Relaxed structures: Pnma YScO3(100) on Ia-3 La2O3(110)

2 cells of YScO3(100) on 1 of La2O3(110), with [011] along [1-1-1]; the film is strained by +4.6% and +1.6% in the plane and −2.0% along its normal. The learned potential PET-MAD placed the film on the substrate, for up to three pairs of terminations. DFT then relaxed up to 6 Å on each side of the interface, with the rest of the substrate held and the rest of the film rigid, and the same atoms of each slab alone.

The interface (40 La, 144 O, 28 Sc and 28 Y atoms), relaxed in r2SCAN+rVV10:
240
Lattice="9.8162 0 0 -3.2721 9.2548 0 0 0 51.2" pbc="T T F"
La 4.711 0.272 6.731
O 4.1 2.507 6.743
O 0.89 4.561 6.675
O 7.115 6.402 6.875
La 4.948 6.988 6.936
La 1.665 2.4 6.962
O 2.652 7.501 6.954
La -1.365 4.477 7.121
O -0.659 2.122 7.212
O 2.568 0.045 7.286
La 1.816 5.771 8.451
O 5.628 8.332 8.618
O 5.627 0.937 8.704
O 4.325 5.663 8.658
La -1.796 7.83 8.741
La 4.753 3.272 8.838
O 7.13 3.611 8.933
O -0.551 5.779 8.935
La 8.031 1.32 9.049
O 2.262 3.368 8.982
O -0.788 9.168 10.533
O 2.236 6.903 10.598
La 4.723 7.082 10.63
La 4.898 0.006 10.835
O -0.532 2.456 10.756
La -1.616 4.638 10.836
O 7.094 6.813 10.886
La 1.826 2.185 11.046
O 4.312 2.358 11.045
O 7.343 0.053 11.128
La -1.45 7.966 12.587
O 7.095 3.458 12.658
O -0.551 5.642 12.747
O 4.314 5.945 12.672
La 8.367 1.421 12.815
La 1.822 6.048 12.815
O 2.231 3.675 12.883
O 0.895 0.901 12.973
La 4.722 3.602 13.044
O 0.895 8.362 12.958
O 4.167 9.246 14.519
La 7.994 4.759 14.591
O -2.488 7.166 14.608
O 4.056 2.019 14.729
La 1.636 2.314 14.819
La 4.908 6.941 14.819
O -0.784 2.609 14.909
O 2.488 6.716 15.03
La 1.822 9.123 15.047
O 5.649 4.636 15.119
La 8.367 1.025 16.594
O 2.377 3.726 16.665
O -0.895 5.52 16.68
O 1.041 0.953 16.755
La 4.722 3.207 16.823
La -1.823 7.834 16.823
O 0.551 8.241 16.891
O 5.993 1.169 16.98
O 5.503 7.937 16.965
La 1.45 5.916 17.051
O 5.76 4.558 18.526
O 8.775 2.271 18.616
La 1.45 2.446 18.598
O 2.721 7.071 18.737
La 4.908 0 18.826
La -1.636 4.627 18.826
O 3.823 2.184 18.916
O -2.231 6.984 19.037
O 0.784 4.697 19.127
La 5.095 6.809 19.055
La 5.063 3.374 20.544
O 5.926 1.061 20.718
O 0.975 1.433 20.733
La 8.284 1.387 20.795
O 4.183 5.578 20.819
La 1.837 5.917 20.883
O 0.684 8.005 20.867
O 5.574 8.305 20.893
O 7.372 3.767 21.007
La -1.81 8.283 20.999
O 3.832 2.471 22.39
La 4.686 0.271 22.638
O 0.468 4.758 22.637
O -2.369 6.808 22.693
La 1.39 2.388 22.88
La 4.925 6.759 22.872
O 8.855 2.075 23.017
O 2.276 0.175 23.087
O 3.128 5.32 23.239
La 8.022 4.479 23.258
O 3.346 8.428 23.286
La 4.269 3.463 24.441
O 5.922 4.986 24.391
La 7.793 0.714 24.597
La 1.435 5.757 24.63
La -1.797 7.987 24.661
O 5.534 1.506 24.9
O 2.027 3.431 25.246
O -1.087 5.816 25.201
O 5.768 7.735 25.311
O 0.551 0.901 25.981
O 0.594 7.897 26.04
O 7.851 2.719 26.073
O 3.379 6.006 26.239
Y 5.852 5.657 26.564
O 7.206 0.113 26.887
Sc 6.172 1.963 26.968
Y -0.034 2.804 27.044
O 4.798 3.616 27.063
O 0.815 4.882 27.084
Sc -0.569 6.308 27.143
Sc 5.922 8.796 27.145
Sc 2.756 4.283 27.17
Y 2.665 0.462 27.284
Y 2.495 7.795 27.334
O -1.912 7.97 27.361
O 4.656 0.71 28.088
O 2.179 2.44 28.113
O 7.667 5.406 28.1
O 5.435 7.122 28.219
O 9.445 0.853 28.707
O 0.552 7.106 28.762
O 6.72 2.43 28.915
O 3.022 5.099 28.982
Y 4.39 2.951 29.526
O -0.15 3.565 29.455
O 3.114 8.195 29.546
Y -2.315 7.423 29.55
Sc 7.62 4.117 29.722
O 2.293 0.086 29.882
Sc 1.05 1.892 29.877
Sc 4.332 6.447 29.856
Sc 1.119 8.773 29.898
Y 7.637 0.791 30.106
Y 1.102 5.354 30.105
O 5.594 4.742 30.169
O -1.588 5.826 30.895
O 4.845 1.231 30.962
O 2.536 2.846 30.961
O 5.795 7.506 30.972
O -0.017 1.244 31.535
O 7.419 2.935 31.539
O 3.255 5.871 31.535
O 0.875 7.562 31.539
O 7.207 0.084 32.302
Y 2.78 0.749 32.324
O 0.662 4.711 32.302
Y 6.052 5.376 32.324
Sc 5.988 1.834 32.625
Sc 2.716 4.145 32.624
Sc -0.556 6.462 32.625
Sc 5.988 8.772 32.624
Y -0.621 2.916 32.924
O 4.77 3.583 32.946
Y 2.651 7.543 32.924
O -1.774 8.21 32.946
O 4.554 0.73 33.709
O 2.177 2.419 33.715
O 7.827 5.357 33.709
O 5.449 7.046 33.715
O 9.463 0.725 34.342
O 7.085 2.419 34.334
O 2.918 5.352 34.342
O 0.541 7.047 34.334
Y 4.286 2.916 35.124
O -0.139 3.582 35.101
Y -2.258 7.544 35.124
O 3.133 8.209 35.101
Sc 1.078 1.831 35.424
Sc 7.621 4.145 35.423
Sc 4.35 6.458 35.424
Sc 1.077 8.773 35.423
O 2.297 0.082 35.745
Y 7.686 0.745 35.724
O 5.569 4.709 35.745
Y 1.142 5.373 35.724
O 4.885 1.244 36.516
O 2.51 2.934 36.509
O -1.66 5.871 36.516
O 5.782 7.561 36.509
O -0.017 1.244 37.135
O 7.419 2.935 37.139
O 3.255 5.871 37.135
O 0.875 7.562 37.139
O 7.207 0.084 37.902
Y 2.78 0.749 37.923
O 0.662 4.711 37.902
Y 6.052 5.376 37.923
Sc 5.988 1.834 38.224
Sc 2.716 4.145 38.224
Sc -0.556 6.462 38.224
Sc 5.988 8.772 38.224
Y -0.621 2.916 38.523
O 4.77 3.583 38.546
Y 2.651 7.543 38.523
O -1.774 8.21 38.546
O 4.554 0.73 39.309
O 2.177 2.419 39.315
O 7.827 5.357 39.309
O 5.449 7.046 39.315
O 9.47 0.778 39.888
O 7.104 2.449 39.889
O 2.926 5.405 39.888
O 0.56 7.077 39.889
Y 4.302 2.923 40.693
Y -2.242 7.551 40.693
O -0.152 3.558 40.825
O 3.12 8.185 40.825
Sc 1.082 1.799 41.024
Sc 7.591 4.135 41.028
Sc 4.354 6.426 41.024
Sc 1.047 8.763 41.028
O 2.299 0.085 41.393
Y 7.725 0.813 41.355
O 5.571 4.712 41.393
Y 1.181 5.44 41.355
O 4.975 1.261 41.999
O 2.509 3.011 41.996
O -1.569 5.888 41.999
O 5.782 7.638 41.996
O -0.077 1.155 42.689
O 7.372 2.829 42.691
O 3.195 5.782 42.689
O 0.827 7.457 42.691
O 7.296 0.213 43.559
O 0.752 4.841 43.559
Y 2.638 0.56 43.67
Sc 5.76 1.717 43.75
Sc 2.683 3.893 43.749
Y 5.91 5.188 43.67
Sc -0.785 6.344 43.75
Sc 5.955 8.52 43.749
Y -0.485 3.089 43.825
Y 2.787 7.717 43.825
O 4.684 3.46 44.132
O -1.86 8.087 44.132
O 4.674 0.233 44.556
O 1.648 2.372 44.554
O 7.946 4.86 44.556
O 4.92 6.999 44.554

The strained slab of Pnma YScO3(100) alone (84 O, 28 Sc and 28 Y atoms), relaxed in r2SCAN+rVV10:
140
Lattice="9.8162 0 0 -3.2721 9.2548 0 0 0 32" pbc="T T F"
O 0.491 1.278 6.876
O 7.289 3.419 6.888
O 3.762 5.912 6.886
O 0.737 8.046 6.878
O 7.271 0.196 7.297
O 0.728 4.822 7.297
Y 2.621 0.562 7.608
Y 5.894 5.191 7.617
Sc 6.198 1.937 7.683
Sc 2.727 4.39 7.683
Sc -0.347 6.562 7.682
Sc 5.997 9.016 7.682
Y -0.489 3.087 7.765
Y 2.771 7.723 7.766
O 4.654 3.435 7.853
O -1.889 8.064 7.857
O 4.597 0.83 8.73
O 2.215 2.513 8.73
O 7.87 5.464 8.735
O 5.493 7.144 8.735
O 9.445 0.666 9.426
O 6.976 2.402 9.436
O 2.907 5.279 9.434
O 0.449 7.029 9.427
O -0.151 3.581 10.035
O 3.121 8.209 10.035
Y 4.241 2.85 10.064
Y -2.306 7.476 10.066
Sc 1.063 1.864 10.4
Sc 7.644 4.154 10.395
Sc 4.333 6.493 10.401
Sc 1.099 8.782 10.395
O 2.297 0.103 10.563
O 5.571 4.733 10.559
Y 7.656 0.741 10.74
Y 1.114 5.366 10.739
O 4.856 1.211 11.534
O 2.492 2.88 11.535
O -1.687 5.838 11.535
O 5.763 7.507 11.537
O -0.028 1.245 12.113
O 7.408 2.936 12.117
O 3.244 5.873 12.113
O 0.864 7.564 12.117
O 7.196 0.085 12.88
Y 2.769 0.75 12.902
O 0.652 4.713 12.88
Y 6.041 5.378 12.902
Sc 5.977 1.836 13.203
Sc 2.705 4.146 13.202
Sc -0.567 6.463 13.203
Sc 5.977 8.774 13.202
Y -0.632 2.918 13.502
O 4.759 3.584 13.524
Y 2.64 7.545 13.502
O -1.785 8.212 13.524
O 4.543 0.731 14.287
O 2.167 2.42 14.293
O 7.816 5.359 14.287
O 5.439 7.047 14.293
O 9.452 0.726 14.92
O 7.074 2.421 14.912
O 2.908 5.353 14.92
O 0.53 7.048 14.912
Y 4.275 2.918 15.702
O -0.15 3.583 15.678
Y -2.269 7.545 15.702
O 3.122 8.211 15.678
Sc 1.067 1.832 16.002
Sc 7.61 4.146 16.001
Sc 4.339 6.46 16.002
Sc 1.066 8.774 16.001
O 2.286 0.083 16.323
Y 7.675 0.747 16.301
O 5.558 4.71 16.323
Y 1.131 5.374 16.301
O 4.874 1.245 17.094
O 2.499 2.936 17.087
O -1.67 5.873 17.094
O 5.771 7.563 17.087
O -0.028 1.245 17.713
O 7.408 2.936 17.716
O 3.244 5.873 17.713
O 0.864 7.564 17.716
O 7.196 0.085 18.48
Y 2.769 0.75 18.501
O 0.652 4.713 18.48
Y 6.041 5.378 18.501
Sc 5.977 1.836 18.802
Sc 2.705 4.146 18.802
Sc -0.567 6.463 18.802
Sc 5.977 8.774 18.802
Y -0.632 2.918 19.101
O 4.759 3.584 19.124
Y 2.64 7.545 19.101
O -1.785 8.212 19.124
O 4.543 0.731 19.887
O 2.167 2.42 19.893
O 7.816 5.359 19.887
O 5.439 7.047 19.893
O 9.459 0.779 20.466
O 7.093 2.45 20.467
O 2.915 5.407 20.466
O 0.549 7.078 20.467
Y 4.291 2.925 21.271
Y -2.253 7.552 21.271
O -0.163 3.559 21.403
O 3.109 8.187 21.403
Sc 1.071 1.8 21.602
Sc 7.58 4.137 21.606
Sc 4.343 6.428 21.602
Sc 1.036 8.764 21.606
Y 7.714 0.814 21.933
Y 1.17 5.442 21.933
O 2.288 0.086 21.97
O 5.56 4.714 21.97
O 4.964 1.262 22.577
O 2.499 3.012 22.573
O -1.58 5.89 22.577
O 5.771 7.639 22.573
O -0.088 1.156 23.267
O 7.361 2.831 23.269
O 3.184 5.784 23.267
O 0.816 7.458 23.269
O 7.286 0.215 24.137
O 0.742 4.842 24.137
Y 2.627 0.561 24.247
Y 5.899 5.189 24.247
Sc 5.749 1.718 24.327
Sc 2.672 3.894 24.327
Sc -0.796 6.346 24.327
Sc 5.944 8.522 24.327
Y -0.496 3.091 24.403
Y 2.776 7.718 24.403
O 4.673 3.461 24.71
O -1.871 8.088 24.71
O 4.663 0.234 25.134
O 1.637 2.373 25.132
O 7.935 4.861 25.134
O 4.909 7.001 25.132

The interface (40 La, 144 O, 28 Sc and 28 Y atoms), relaxed in r2SCAN+rVV10:
240
Lattice="9.8162 0 0 -3.2721 9.2548 0 0 0 51.84" pbc="T T F"
La 1.867 5.608 6.604
O 5.573 0.933 6.655
O 5.866 8.563 6.701
La 4.71 3.201 6.844
O 4.21 5.542 6.787
La -1.835 7.83 6.812
O -0.43 5.976 6.895
La 7.859 1.274 7.007
O 2.182 3.456 7.008
O 6.941 3.511 7.102
O -0.828 9.176 8.32
La 4.751 7.072 8.402
O 2.235 6.875 8.485
O -0.577 2.401 8.63
La -1.573 4.601 8.625
O 7.155 6.83 8.726
La 1.604 9.248 8.676
La 1.767 2.192 8.938
O 7.274 0.117 8.972
O 4.268 2.349 8.957
O 7.106 3.474 10.548
O 4.337 5.976 10.538
La -1.453 7.955 10.516
La 8.341 1.429 10.714
O -0.543 5.659 10.659
La 1.822 6.041 10.715
O 2.224 3.686 10.787
O 0.886 0.883 10.865
La 4.739 3.617 10.923
O 0.866 8.359 10.85
O 4.167 9.246 12.395
La 7.994 4.759 12.467
O -2.488 7.166 12.485
O 4.056 2.019 12.606
La 1.636 2.314 12.695
La 4.908 6.941 12.695
O -0.784 2.609 12.785
O 2.488 6.716 12.906
La 1.822 9.123 12.924
O 5.649 4.636 12.995
La 8.367 1.025 14.47
O 2.377 3.726 14.541
O 1.041 0.953 14.631
O -0.895 5.52 14.556
La 4.722 3.207 14.699
La -1.823 7.834 14.699
O 5.503 7.937 14.842
O 0.551 8.241 14.767
O 5.993 1.169 14.856
La 1.45 5.916 14.927
O 5.76 4.558 16.402
O 8.775 2.271 16.492
La 1.45 2.446 16.474
O 2.721 7.071 16.613
La 4.908 0 16.703
La -1.636 4.627 16.703
O 3.823 2.184 16.792
La 5.095 6.809 16.931
O -2.231 6.984 16.913
O 0.784 4.697 17.003
La 5.095 3.339 18.478
O 0.551 8.085 18.549
O 5.993 1.014 18.638
O 1.041 1.318 18.564
La 8.367 1.421 18.706
La 1.822 6.048 18.706
O 7.439 3.735 18.849
O 5.503 8.302 18.774
O 4.167 5.529 18.864
La -1.823 8.23 18.935
O 0.869 4.588 20.366
La 4.723 0.14 20.492
O 4.084 2.545 20.531
O 7.34 6.634 20.611
La 1.628 2.304 20.697
La 4.928 6.934 20.699
O 2.514 7.264 20.757
O 9.007 2.051 20.925
La -1.458 4.469 20.915
O -0.917 9.246 21.019
La 1.866 5.665 22.44
O 5.628 0.944 22.615
O 4.363 5.524 22.563
O 5.671 8.321 22.639
La 4.729 3.202 22.771
O 2.332 3.329 22.808
O 7.068 3.634 22.823
O -0.532 5.829 22.833
La -1.81 7.832 22.752
La 7.994 1.246 23.02
O -0.417 2.567 24.221
O 2.308 6.995 24.219
O -0.765 9.234 24.226
La 4.684 7.05 24.474
La -1.499 4.605 24.56
La 1.782 2.09 24.697
La 1.612 9.145 24.657
O 7.019 6.543 25.173
O 4.029 9.23 25.165
O 4.129 2.27 25.404
O -1.478 4.486 26.908
O 4.589 6.903 26.852
O 1.432 2.493 26.974
O 1.759 9.05 27.034
Y 6.895 6.407 27.412
Y 3.965 8.962 27.442
O 8.403 1.532 27.52
O 1.647 5.896 27.549
Y 3.764 1.817 27.569
Sc 0.496 0.898 27.911
Sc 7.165 3.104 27.898
Sc 3.646 5.458 27.903
Sc 0.595 7.642 27.945
O 2.432 0.041 28.041
O 5.7 4.649 28.015
Y 0.422 4.175 28.108
O 6.313 8.301 28.611
O 5.634 2.002 28.821
O -1.016 6.576 28.805
O 3.216 3.635 28.865
O 8.099 3.624 29.543
O 0.673 1.886 29.586
O 3.939 6.346 29.622
O 1.239 8.187 29.707
O 7.397 0.115 30.17
Y 5.271 4.112 30.245
O 0.876 4.784 30.264
Y -1.152 8.743 30.283
Sc 5.431 0.702 30.497
Sc 5.346 7.692 30.456
Sc 2.114 3.05 30.577
Sc -1.199 5.382 30.56
O 3.341 1.311 30.826
O 6.58 5.924 30.816
Y 8.659 1.902 30.89
Y 2.152 6.572 30.923
O 5.944 2.409 31.623
O -3.043 8.777 31.582
O 3.535 4.074 31.691
O -0.699 7.049 31.699
O 1.02 2.432 32.262
O -1.368 4.112 32.258
O 4.292 7.059 32.262
O 1.904 8.739 32.258
O 8.219 1.281 33.025
Y 3.777 1.956 33.047
O 1.674 5.909 33.025
Y 7.049 6.584 33.047
Sc 0.459 0.715 33.347
Sc 7 3.028 33.347
Sc 3.731 5.343 33.347
Sc 0.456 7.655 33.347
Y 0.41 4.1 33.646
Y 3.682 8.728 33.646
O 2.513 0.15 33.669
O 5.785 4.777 33.669
O 5.552 1.945 34.438
O 3.167 3.623 34.432
O -0.992 6.572 34.438
O 6.44 8.251 34.432
O 0.645 1.945 35.057
O 8.07 3.621 35.065
O 3.917 6.572 35.057
O 1.526 8.249 35.065
O 7.421 0.149 35.824
Y 5.318 4.099 35.847
O 0.877 4.776 35.824
Y -1.226 8.726 35.847
Sc 5.364 0.713 36.147
Sc 2.093 3.025 36.146
Sc -1.18 5.34 36.147
Sc 5.365 7.653 36.146
Y 8.682 1.953 36.446
Y 2.138 6.581 36.446
O 3.309 1.278 36.468
O 6.581 5.906 36.468
O 5.927 2.43 37.232
O 3.542 4.106 37.239
O -0.617 7.058 37.232
O -3.002 8.733 37.239
O 1.02 2.432 37.861
O -1.368 4.112 37.858
O 4.292 7.059 37.861
O 1.904 8.739 37.858
O 8.219 1.281 38.625
Y 3.777 1.956 38.646
O 1.674 5.909 38.625
Y 7.049 6.584 38.646
Sc 0.459 0.715 38.947
Sc 7 3.028 38.947
Sc 3.731 5.343 38.947
Sc 0.456 7.655 38.947
Y 0.41 4.1 39.246
Y 3.682 8.728 39.246
O 2.513 0.15 39.269
O 5.785 4.777 39.269
O 5.552 1.945 40.038
O 3.167 3.623 40.031
O -0.992 6.572 40.038
O 6.44 8.251 40.031
O 0.667 1.973 40.611
O 8.118 3.646 40.611
O 3.939 6.6 40.611
O 1.574 8.274 40.611
Y 5.32 4.116 41.416
Y -1.225 8.744 41.416
O 7.403 0.128 41.548
O 0.859 4.756 41.548
Sc 5.333 0.706 41.747
Sc -1.211 5.333 41.747
Sc 2.094 2.994 41.751
Sc 5.366 7.622 41.751
O 3.311 1.282 42.115
Y 8.733 2.013 42.078
O 6.583 5.909 42.115
Y 2.189 6.64 42.078
O 6 2.455 42.718
O 3.528 4.196 42.722
O -0.545 7.083 42.718
O -3.016 8.824 42.722
O 0.936 2.352 43.414
O 8.384 4.026 43.412
O 4.208 6.979 43.414
O 1.84 8.653 43.412
O 8.31 1.409 44.282
O 1.766 6.036 44.282
Y 3.646 1.76 44.392
Y 6.918 6.387 44.392
Sc 0.424 0.461 44.472
Sc 6.774 2.913 44.472
Y 0.528 4.286 44.548
Sc 3.696 5.088 44.472
Sc 0.23 7.54 44.472
Y 3.8 8.914 44.548
O 2.426 0.028 44.855
O 5.698 4.655 44.855
O 5.685 1.43 45.277
O 2.659 3.57 45.278
O -0.86 6.057 45.277
O 5.931 8.197 45.278
